Relaxed structures from a DFT study of Ti(OiPr)4 adsorbed on bare bixbyite In2O3(111)

They can include metastable forms and reference structures, such as a clean host or a free molecule. Learned potentials proposed many of the starting structures, and made any amorphous part.

A slab (C12H28In48O76Ti), relaxed in r2SCAN+rVV10 with the first 40 atoms held:
165
Lattice="14.3236 0 0 -7.1618 12.4046 0 0 0 32" pbc="T T F"
O -0.072 6.263 5
O 1.769 9.211 5
O -1.705 9.331 5
O 3.417 6.011 5.369
O -3.668 6.436 5.37
O 0.243 12.359 5.369
O 10.505 0.03 5.508
O 8.788 2.981 5.468
O 1.933 3.287 5.507
O 5.347 3.3 5.468
O 7.343 6.12 5.468
O 9.039 9.083 5.508
In -0.003 8.268 5.784
In 6.966 1.944 5.857
In 9.152 5.06 5.857
In 5.36 5.396 5.857
In -1.804 5.543 5.966
In 3.259 8.071 5.965
In -1.462 11.191 5.966
In 10.611 2.016 6.104
In 3.6 2.203 6.105
In 1.517 5.307 6.093
In 7.268 8.181 6.105
In -3.327 8.433 6.094
In 1.802 11.065 6.093
In 0.326 2.225 6.333
In -5.4 11.005 6.333
In 5.066 11.575 6.333
O 1.904 0.682 6.372
O 12.775 1.308 6.37
O 6.798 10.41 6.373
O 5.116 0.781 6.595
O 11.085 4.04 6.595
O 5.277 7.579 6.595
O -0.346 4.232 6.854
O 3.665 9.989 6.854
O -3.326 10.585 6.854
O 1.596 7.308 7.069
O -1.633 7.364 7.07
O 0.03 10.133 7.069
O 7.226 2.2 7.966
O 5.468 5.055 7.961
O 8.813 5.149 7.977
O 10.507 1.827 8.242
O 3.468 2.38 8.229
O 7.49 8.19 8.241
O 1.937 4.868 8.349
O -3.918 8.287 8.377
O 1.979 11.65 8.378
O 0.314 1.982 8.461
O -5.596 11.134 8.464
O 5.276 11.676 8.462
In 2.048 0.818 8.824
In 5.35 1.288 8.75
In 12.58 1.361 8.81
In 10.523 4 8.79
In 5.61 7.119 8.76
In 6.849 10.214 8.822
In 0.009 4.128 8.958
In 7.165 4.132 9
In -3.585 10.331 8.971
In 3.576 10.335 8.968
In 1.735 6.909 9.107
In -2.055 7.432 9.123
In 0.307 10.457 9.111
In 8.716 1.152 9.213
In 3.791 4.28 9.173
In 8.969 6.972 9.232
O -0.307 6.274 9.467
O 1.872 8.994 9.484
O -1.568 9.536 9.471
O -1.927 3.4 9.559
O 5.177 9.028 9.577
O -3.247 12.373 9.581
O 6.828 0.059 9.71
O 3.794 6.458 9.698
O 10.838 5.893 9.78
O 5.5 3.114 9.971
O 8.86 3.22 10.047
O 7.093 6.062 10.031
O 12.748 0.942 10.85
O 1.632 0.89 10.873
O 7.123 10.557 10.864
O 0.363 4.015 11.062
O -3.846 10.082 11.088
O 3.489 10.684 11.088
O 3.216 4.21 11.323
O 9.03 0.672 11.384
O 9.148 7.488 11.374
In -0.31 6.015 11.593
O 1.545 6.955 11.578
O -1.867 7.602 11.553
In 2.086 9.099 11.614
In -1.763 9.677 11.599
O 0.356 10.263 11.589
In 7.026 0.073 11.835
In -1.509 2.959 11.813
In 3.677 6.247 11.818
In 5.337 9.628 11.838
In -3.547 6.188 11.942
In -3.847 12.234 11.854
In 11.075 0.197 11.957
In 1.796 2.712 11.971
In 8.605 9.49 11.973
In 5.136 3.202 12.064
In 7.296 6.381 12.145
In 14.32 0.001 12.152
In 8.946 2.805 12.16
O 6.908 2.113 12.433
O -1.899 4.965 12.409
O 5.477 5.286 12.45
O 10.946 2.238 12.534
O 3.803 8.235 12.45
O -1.899 11.574 12.465
O 3.645 1.825 12.602
O 9.009 4.963 12.565
O 6.872 8.383 12.602
O 0.064 2.004 12.945
O -5.47 11.341 12.956
O 5.384 11.47 12.955
H -3.492 8.992 13.568
H -1.424 7.571 13.996
O 10.419 6.419 14.146
O 8.861 3.208 14.398
O 7.465 6.046 14.445
H 8.606 1.2 14.499
Ti 9.045 5.104 14.579
H 5.63 6.894 14.562
C -3.803 8.777 14.598
H -4.892 8.842 14.655
H 10.966 1.795 15.038
C -1.804 7.282 14.981
C -3.319 7.399 15.006
C 8.835 2.023 15.197
H -1.494 6.255 15.176
H -3.387 9.563 15.231
C 6.409 6.582 15.264
H 7.207 8.571 15.301
H 5.544 4.636 15.561
H 6.753 2.24 15.695
H -1.36 7.941 15.73
C 10.196 1.753 15.81
H -3.677 7.191 16.02
C 6.914 7.797 16.011
C 7.706 2.094 16.206
C 5.872 5.486 16.161
H 10.213 0.763 16.271
O 9.401 5.108 16.339
H 10.425 2.49 16.58
H 7.764 7.532 16.644
H 6.123 8.203 16.645
H 5.022 5.854 16.738
H 7.652 1.169 16.784
H 7.865 2.924 16.896
H 11.817 4.254 16.872
H 6.643 5.146 16.856
H -2.522 5.932 17.434
C 9.905 4.915 17.643
C 11.426 4.928 17.635
H 9.564 3.925 17.977
H 9.647 6.964 18.27
H -2.516 4.61 18.607
H 8.239 5.935 18.575
C 9.328 5.966 18.578
H 9.678 5.793 19.597

A slab (C12H28In48O76Ti), relaxed in r2SCAN+rVV10 with the first 40 atoms held:
165
Lattice="14.3236 0 0 -7.1618 12.4046 0 0 0 32" pbc="T T F"
O -0.072 6.263 5
O 1.769 9.211 5
O -1.705 9.331 5
O 3.417 6.011 5.369
O -3.668 6.436 5.37
O 0.243 12.359 5.369
O 10.505 0.03 5.508
O 8.788 2.981 5.468
O 1.933 3.287 5.507
O 5.347 3.3 5.468
O 7.343 6.12 5.468
O 9.039 9.083 5.508
In -0.003 8.268 5.784
In 6.966 1.944 5.857
In 9.152 5.06 5.857
In 5.36 5.396 5.857
In -1.804 5.543 5.966
In 3.259 8.071 5.965
In -1.462 11.191 5.966
In 10.611 2.016 6.104
In 3.6 2.203 6.105
In 1.517 5.307 6.093
In 7.268 8.181 6.105
In -3.327 8.433 6.094
In 1.802 11.065 6.093
In 0.326 2.225 6.333
In -5.4 11.005 6.333
In 5.066 11.575 6.333
O 1.904 0.682 6.372
O 12.775 1.308 6.37
O 6.798 10.41 6.373
O 5.116 0.781 6.595
O 11.085 4.04 6.595
O 5.277 7.579 6.595
O -0.346 4.232 6.854
O 3.665 9.989 6.854
O -3.326 10.585 6.854
O 1.596 7.308 7.069
O -1.633 7.364 7.07
O 0.03 10.133 7.069
O 5.46 5.041 7.947
O 7.212 2.196 7.955
O 8.817 5.16 7.963
O 10.519 1.825 8.236
O 3.468 2.38 8.234
O 7.495 8.203 8.235
O 1.933 4.87 8.361
O -3.907 8.283 8.377
O 1.975 11.655 8.36
O 0.308 1.989 8.467
O -5.596 11.133 8.472
O 5.283 11.682 8.464
In 5.608 7.129 8.744
In 2.044 0.82 8.827
In 5.344 1.288 8.753
In 12.58 1.365 8.81
In 10.527 4.007 8.775
In 6.849 10.216 8.828
In 0.001 4.143 8.969
In 7.157 4.134 8.962
In -3.577 10.325 8.977
In 3.579 10.344 8.963
In 1.738 6.917 9.12
In -2.054 7.414 9.143
In 0.3 10.459 9.111
In 8.712 1.146 9.182
In 3.793 4.282 9.177
In 8.975 6.974 9.209
O -0.317 6.262 9.495
O 1.881 9.022 9.452
O -1.568 9.523 9.487
O -1.936 3.403 9.581
O 5.179 9.034 9.578
O -3.255 12.372 9.584
O 6.823 0.064 9.711
O 3.824 6.451 9.687
O 10.831 5.878 9.804
O 5.512 3.113 9.986
O 8.853 3.211 9.973
O 7.083 6.064 9.978
O 1.624 0.906 10.878
O 12.722 0.953 10.862
O 7.112 10.554 10.882
O 0.318 4.024 11.088
O -3.838 10.083 11.104
O 3.497 10.697 11.083
O 3.225 4.224 11.326
O 9.148 7.515 11.337
O 9.025 0.694 11.351
O 1.61 6.987 11.433
O -1.871 7.562 11.575
In 2.097 9.111 11.586
In -1.76 9.647 11.621
O 0.36 10.264 11.586
In -0.263 6.045 11.658
In 7.038 0.083 11.839
In -1.523 2.948 11.805
In 3.709 6.271 11.811
In 5.341 9.622 11.857
In -3.841 12.237 11.853
In 11.045 0.207 11.957
In 1.791 2.732 11.969
In 10.667 6.162 11.977
In 8.607 9.493 11.976
In 8.928 2.887 12.066
In 5.147 3.21 12.08
In 7.31 6.334 12.069
In 14.316 0.002 12.152
O 6.953 2.143 12.485
O 10.888 2.275 12.537
O -1.976 4.949 12.507
O 8.899 4.967 12.465
O 5.498 5.292 12.494
O 3.806 8.256 12.456
O -1.889 11.577 12.451
O 3.646 1.835 12.595
O 6.882 8.325 12.587
O 0.055 2.004 12.954
O -5.472 11.35 12.953
O 5.37 11.49 12.961
H 2.094 5.326 13.547
O 0.107 5.646 13.801
H 8.814 8.058 14.049
O -3.222 6.42 14.181
H -3.931 8.929 14.153
C 1.401 5.51 14.39
H 1.776 7.634 14.398
H 12.206 1.654 14.534
Ti -1.673 5.277 14.529
C -4.657 8.308 14.69
H 1.086 3.403 14.752
O -1.934 3.61 15.013
H 8.656 5.706 14.953
C 1.817 6.788 15.088
H 10.008 2.58 15.213
C -4.002 7.043 15.211
C 1.452 4.286 15.286
C 12.124 2.279 15.429
H 2.842 6.71 15.455
H -5.054 8.91 15.508
H 2.475 4.102 15.62
C 9.308 6.055 15.758
H 1.152 6.984 15.928
H -0.164 1.861 15.975
C 10.706 2.205 15.962
H -3.299 7.322 16.002
O -1.334 6.091 16.109
H 10.448 1.17 16.196
H 0.82 4.429 16.165
H 9.813 5.184 16.179
C 13.171 1.835 16.431
H 8.698 6.516 16.538
H 12.966 0.808 16.74
H 10.601 2.8 16.873
H -0.253 8.224 17.226
H -1.162 2.475 17.316
C -1.09 6.244 17.487
H -0.119 5.773 17.705
H -1.965 8.209 17.668
C -1.003 7.721 17.838
H -2.239 4.486 17.982
H -3.135 6.007 18.129
C -2.166 5.529 18.289
H -0.735 7.849 18.888
H -1.936 5.565 19.356

A slab (C12H28In48O76Ti), relaxed in r2SCAN+rVV10 with the first 40 atoms held:
165
Lattice="14.3236 0 0 -7.1618 12.4046 0 0 0 32" pbc="T T F"
O -0.072 6.263 5
O 1.769 9.211 5
O -1.705 9.331 5
O 3.417 6.011 5.369
O -3.668 6.436 5.37
O 0.243 12.359 5.369
O 10.505 0.03 5.508
O 8.788 2.981 5.468
O 1.933 3.287 5.507
O 5.347 3.3 5.468
O 7.343 6.12 5.468
O 9.039 9.083 5.508
In -0.003 8.268 5.784
In 6.966 1.944 5.857
In 9.152 5.06 5.857
In 5.36 5.396 5.857
In -1.804 5.543 5.966
In 3.259 8.071 5.965
In -1.462 11.191 5.966
In 10.611 2.016 6.104
In 3.6 2.203 6.105
In 1.517 5.307 6.093
In 7.268 8.181 6.105
In -3.327 8.433 6.094
In 1.802 11.065 6.093
In 0.326 2.225 6.333
In -5.4 11.005 6.333
In 5.066 11.575 6.333
O 1.904 0.682 6.372
O 12.775 1.308 6.37
O 6.798 10.41 6.373
O 5.116 0.781 6.595
O 11.085 4.04 6.595
O 5.277 7.579 6.595
O -0.346 4.232 6.854
O 3.665 9.989 6.854
O -3.326 10.585 6.854
O 1.596 7.308 7.069
O -1.633 7.364 7.07
O 0.03 10.133 7.069
O 5.46 5.046 7.949
O 8.791 5.155 7.944
O 7.224 2.17 7.966
O 10.519 1.81 8.231
O 3.474 2.373 8.227
O 7.495 8.207 8.229
O 1.926 4.873 8.352
O -3.89 8.31 8.377
O 1.978 11.638 8.359
O 0.308 1.982 8.467
O -5.589 11.134 8.47
O 5.263 11.679 8.472
In 10.533 3.983 8.738
In 5.606 7.129 8.745
In 2.048 0.821 8.819
In 5.367 1.271 8.769
In 12.582 1.356 8.836
In 6.848 10.227 8.813
In 0.005 4.132 8.971
In 7.159 4.132 8.965
In -3.556 10.336 8.993
In 3.553 10.326 9.003
In 3.787 4.275 9.147
In 1.729 6.936 9.127
In -2.031 7.457 9.139
In 0.284 10.482 9.081
In 8.726 1.14 9.202
In 8.977 6.979 9.17
O -0.293 6.273 9.47
O -1.93 3.395 9.581
O 1.786 9.034 9.607
O 5.179 9.042 9.557
O -1.524 9.559 9.587
O -3.249 12.378 9.567
O 10.841 5.867 9.668
O 3.789 6.461 9.66
O 6.858 0.037 9.784
O 5.514 3.107 9.964
O 8.874 3.242 9.969
O 7.088 6.072 9.979
O 1.638 0.911 10.873
O 12.718 0.951 10.889
O 7.131 10.549 10.869
O 0.347 4.032 11.093
O -3.841 10.089 11.107
O 3.47 10.665 11.133
O 9.072 0.727 11.312
O 3.248 4.208 11.298
O 9.194 7.487 11.305
O -1.95 7.522 11.445
In -0.325 6.042 11.607
O 1.571 6.924 11.604
In 10.724 6.053 11.788
In 3.731 6.211 11.78
In 2.12 9.058 11.772
In -1.819 9.621 11.758
In 5.388 9.616 11.83
In -3.83 12.264 11.842
In -1.518 2.957 11.854
In 7.093 0.151 11.959
In 11.048 0.19 11.992
In 1.802 2.731 11.976
In 8.63 9.491 11.969
In 8.988 2.909 12.058
In 5.168 3.217 12.061
In 7.361 6.343 12.073
In 0 0.007 12.164
O 0.336 10.152 12.16
O 3.946 8.171 12.325
O -1.932 4.971 12.44
O -1.894 11.654 12.389
O 6.995 2.241 12.455
O 8.99 4.994 12.487
O 5.546 5.286 12.475
O 3.658 1.862 12.61
O 10.912 2.262 12.608
O 6.955 8.333 12.614
O -5.46 11.361 12.947
O 0.072 2.008 12.955
O 5.389 11.458 12.963
H -3.873 8.308 13.512
O -1.328 9.146 13.922
O 0.775 12.017 13.96
H 8.9 1.394 14.051
O 1.824 9.122 14.121
H -2.096 6.559 14.199
H -3.856 9.942 14.244
Ti 0.293 10.168 14.21
H 3.406 7.9 14.36
C -3.676 8.88 14.43
H 1.313 6.611 14.732
C 8.514 0.655 14.765
C -2.252 8.617 14.883
H 3.272 12.062 14.896
H 6.602 1.606 15.016
C 2.622 8.3 15.006
C -1.988 7.143 15.118
H -4.392 8.542 15.182
C 9.702 0.144 15.548
H -0.978 6.984 15.493
C 1.775 7.169 15.55
C 7.468 1.336 15.622
H 3.913 9.903 15.636
H -2.085 9.158 15.816
H -2.691 6.745 15.854
H 10.205 0.978 16.041
H 7.887 2.25 16.05
O 0.027 10.27 15.98
H 2.393 6.48 16.128
C 3.275 9.14 16.081
H 0.987 7.552 16.201
H 2.227 11.831 16.307
H 7.154 0.69 16.44
H 3.898 8.499 16.709
H 2.528 9.622 16.714
H -1.827 11.947 16.69
H -2.448 10.428 17.347
C -0.281 10.563 17.328
C -1.668 11.184 17.451
H 0.464 11.297 17.668
H -0.844 8.541 17.827
H 0.862 8.907 18.14
C -0.15 9.309 18.178
H -1.779 11.644 18.434
H -0.391 9.538 19.218

A slab (C12H28In48O76Ti), relaxed in r2SCAN+rVV10 with the first 40 atoms held:
165
Lattice="14.3236 0 0 -7.1618 12.4046 0 0 0 32" pbc="T T F"
O -0.072 6.263 5
O 1.769 9.211 5
O -1.705 9.331 5
O 3.417 6.011 5.369
O -3.668 6.436 5.37
O 0.243 12.359 5.369
O 10.505 0.03 5.508
O 8.788 2.981 5.468
O 1.933 3.287 5.507
O 5.347 3.3 5.468
O 7.343 6.12 5.468
O 9.039 9.083 5.508
In -0.003 8.268 5.784
In 6.966 1.944 5.857
In 9.152 5.06 5.857
In 5.36 5.396 5.857
In -1.804 5.543 5.966
In 3.259 8.071 5.965
In -1.462 11.191 5.966
In 10.611 2.016 6.104
In 3.6 2.203 6.105
In 1.517 5.307 6.093
In 7.268 8.181 6.105
In -3.327 8.433 6.094
In 1.802 11.065 6.093
In 0.326 2.225 6.333
In -5.4 11.005 6.333
In 5.066 11.575 6.333
O 1.904 0.682 6.372
O 12.775 1.308 6.37
O 6.798 10.41 6.373
O 5.116 0.781 6.595
O 11.085 4.04 6.595
O 5.277 7.579 6.595
O -0.346 4.232 6.854
O 3.665 9.989 6.854
O -3.326 10.585 6.854
O 1.596 7.308 7.069
O -1.633 7.364 7.07
O 0.03 10.133 7.069
O 7.223 2.194 7.954
O 5.446 5.048 7.953
O 8.805 5.144 7.955
O 10.52 1.806 8.23
O 3.472 2.392 8.23
O 7.488 8.206 8.238
O 1.932 4.869 8.367
O -3.915 8.29 8.358
O 1.98 11.632 8.378
O 0.309 1.99 8.467
O -5.6 11.146 8.466
O 5.304 11.665 8.478
In 5.36 1.297 8.744
In 2.046 0.83 8.797
In 12.581 1.354 8.813
In 10.529 3.984 8.755
In 5.605 7.129 8.756
In 6.883 10.215 8.896
In -0.003 4.14 8.969
In 7.159 4.129 8.966
In -3.593 10.324 8.968
In 3.588 10.333 8.981
In 1.737 6.911 9.119
In -2.052 7.443 9.125
In 0.294 10.445 9.126
In 8.72 1.134 9.189
In 3.793 4.288 9.187
In 8.969 6.966 9.178
O -0.309 6.279 9.475
O 1.878 8.997 9.49
O -1.588 9.543 9.504
O -3.248 12.386 9.54
O -1.932 3.389 9.575
O 5.206 9.041 9.611
O 6.831 0.063 9.711
O 10.86 5.868 9.707
O 3.803 6.466 9.715
O 5.513 3.112 9.981
O 8.866 3.201 9.98
O 7.077 6.048 9.973
O 1.627 0.882 10.861
O 12.712 0.946 10.862
O 7.227 10.518 10.971
O 0.341 4.034 11.085
O -3.891 10.149 11.077
O 3.504 10.674 11.108
O 3.231 4.228 11.342
O 9.174 7.439 11.281
O 9.048 0.675 11.352
O -1.915 7.582 11.538
In -0.337 6.045 11.609
O 1.54 6.956 11.578
In 2.082 9.098 11.628
O 0.339 10.248 11.6
In -1.831 9.656 11.656
In -3.794 12.273 11.739
In 7.063 0.064 11.84
In -1.536 2.965 11.83
In 3.705 6.253 11.847
In 10.706 6.063 11.85
In 5.376 9.584 11.87
In 11.063 0.182 11.986
In 1.795 2.729 11.957
In 14.307 0.009 12.107
In 8.959 2.853 12.082
In 5.179 3.209 12.079
In 7.351 6.292 12.072
In 8.7 9.375 12.123
O -1.936 4.975 12.432
O -1.893 11.604 12.417
O 3.668 1.829 12.534
O 6.974 2.128 12.475
O 8.96 4.935 12.465
O 5.521 5.274 12.486
O 3.803 8.236 12.456
O 10.907 2.241 12.582
O 6.885 8.265 12.571
O 0.058 1.998 12.913
O 5.414 11.457 12.954
O -5.407 11.477 13.052
H -3.799 7.278 13.634
O -4.425 9.21 13.877
H 8.121 7.398 14.543
C -4.118 7.975 14.462
H 4.887 0.974 14.572
H 2.605 2.606 14.569
H -2.069 8.543 14.855
H -1.308 11.1 14.93
Ti -4.948 11.188 14.916
H 5.73 9.603 14.98
C 9.025 7.306 15.152
H 0.272 1.821 15.257
H 9.238 6.25 15.335
C -2.906 8.067 15.373
O 1.695 0.398 15.476
C 5.314 0.678 15.532
O -3.245 11.123 15.522
H 6.354 1.015 15.574
C 2.174 2.75 15.564
H 1.689 3.727 15.623
H -2.602 7.069 15.698
C -1.93 11.575 15.708
O 8.161 10.177 15.812
C 1.168 1.645 15.864
H 8.816 7.808 16.096
C 5.888 9.493 16.054
H -3.147 8.673 16.246
H 4.757 1.174 16.33
H 3.002 2.732 16.276
H 6.182 8.461 16.259
H 6.651 11.479 16.287
C 6.968 10.454 16.524
H 4.946 9.698 16.567
C -1.433 11.137 17.078
H -1.47 10.052 17.178
H -0.403 11.464 17.235
C 0.808 1.618 17.341
H 0.042 0.871 17.545
H 0.431 2.594 17.654
H 1.693 1.381 17.937
H -2.06 11.577 17.857
C 7.242 10.338 18.014
H 7.545 9.317 18.258
H -6.279 11.015 18.307
H 6.349 10.582 18.594

The free adsorbate (C12H28O4Ti), relaxed in r2SCAN+rVV10:
45
C12H28O4Ti
Ti 0.071 -0.297 -0.642
C 3.218 2.362 -1.265
C 1.712 2.167 -1.255
C 1.054 2.685 -2.523
O 1.441 0.784 -1.109
H 3.663 1.968 -0.35
H 3.654 1.833 -2.114
H 3.469 3.422 -1.346
H 1.289 2.699 -0.389
H 1.474 2.176 -3.392
H -0.02 2.496 -2.498
H 1.22 3.758 -2.633
C -3.439 0.174 0.315
C -2.627 1.139 -0.534
C -2.177 2.357 0.258
O -1.504 0.473 -1.074
H -3.745 -0.689 -0.277
H -2.833 -0.177 1.154
H -4.333 0.662 0.708
H -3.238 1.47 -1.385
H -1.58 3.021 -0.369
H -3.035 2.917 0.634
H -1.57 2.04 1.109
C 0.245 0.567 3.236
C 0.758 -0.574 2.373
C 2.257 -0.493 2.144
O 0.077 -0.566 1.137
H 0.705 0.539 4.225
H 0.486 1.525 2.769
H -0.837 0.502 3.354
H 0.519 -1.527 2.865
H 2.507 0.445 1.643
H 2.593 -1.316 1.513
H 2.796 -0.538 3.093
C -1.645 -3.248 -1.039
C -0.156 -3.217 -1.349
C 0.666 -3.919 -0.28
O 0.29 -1.883 -1.489
H -2.014 -4.275 -1.003
H -2.204 -2.702 -1.8
H -1.834 -2.781 -0.068
H 0.017 -3.709 -2.316
H 0.379 -4.97 -0.197
H 1.728 -3.865 -0.521
H 0.503 -3.437 0.687
